Relaxed structures: Im-3m Fe(111) on P-3m1 PdTe2(0001)

1 cell of Fe(111) on 1 of PdTe2(0001), with [01-1] along [11-20]; the film is strained by +0.4% and +0.4% in the plane and −0.5% along its normal. The learned potential PET-MAD placed the film on the substrate, for up to three pairs of terminations. DFT then relaxed up to 6 Å on each side of the interface, with the rest of the substrate held and the rest of the film rigid, and the same atoms of each slab alone.

The interface (14 Fe, 3 Pd and 6 Te atoms), relaxed in r2SCAN+rVV10:
23
Lattice="4.0557 0 0 -2.0278 3.5123 0 0 0 38.4" pbc="T T F"
Te 2.026 1.171 6.636
Pd 2.026 3.511 8.005
Te -0.003 2.341 9.347
Te 2.028 1.171 11.809
Pd 0 0 13.177
Te 0 2.342 14.544
Te 2.045 1.166 16.913
Pd -2.018 3.512 18.284
Te 0.012 2.341 19.919
Fe 0.012 0 21.116
Fe 2.042 1.17 21.887
Fe 0.015 2.34 22.718
Fe -2.012 3.511 23.538
Fe 2.044 1.169 24.362
Fe 0.016 2.34 25.198
Fe -2.011 3.511 26.013
Fe 2.046 1.168 26.826
Fe 0.018 2.339 27.646
Fe -2.01 3.51 28.466
Fe 2.046 1.168 29.286
Fe 0.018 2.339 30.107
Fe -2.01 3.51 30.927
Fe 2.046 1.168 31.747

The slab of P-3m1 PdTe2(0001) alone (3 Pd and 6 Te atoms), relaxed in r2SCAN+rVV10:
9
Lattice="4.0557 0 0 -2.0278 3.5123 0 0 0 26.88" pbc="T T F"
Te 2.026 1.171 6.901
Pd 2.026 3.511 8.27
Te -0.003 2.341 9.613
Te 2.028 1.171 12.075
Pd 0 0 13.442
Te 0 2.342 14.81
Te 2.033 1.169 17.269
Pd -2.022 3.509 18.613
Te 0.003 2.34 19.979

The strained slab of Im-3m Fe(111) alone (14 Fe atoms), relaxed in r2SCAN+rVV10:
14
Lattice="4.0557 0 0 -2.0278 3.5123 0 0 0 24" pbc="T T F"
Fe 0.011 0.001 6.792
Fe 2.042 1.17 7.567
Fe 0.015 2.341 8.199
Fe -2.013 3.512 9.132
Fe 2.043 1.171 9.961
Fe 0.015 2.341 10.767
Fe 0.014 0 11.598
Fe 2.043 1.17 12.41
Fe 0.015 2.341 13.23
Fe 0.015 0 14.05
Fe 2.043 1.17 14.87
Fe 0.015 2.341 15.69
Fe 0.015 0 16.51
Fe 2.043 1.17 17.331
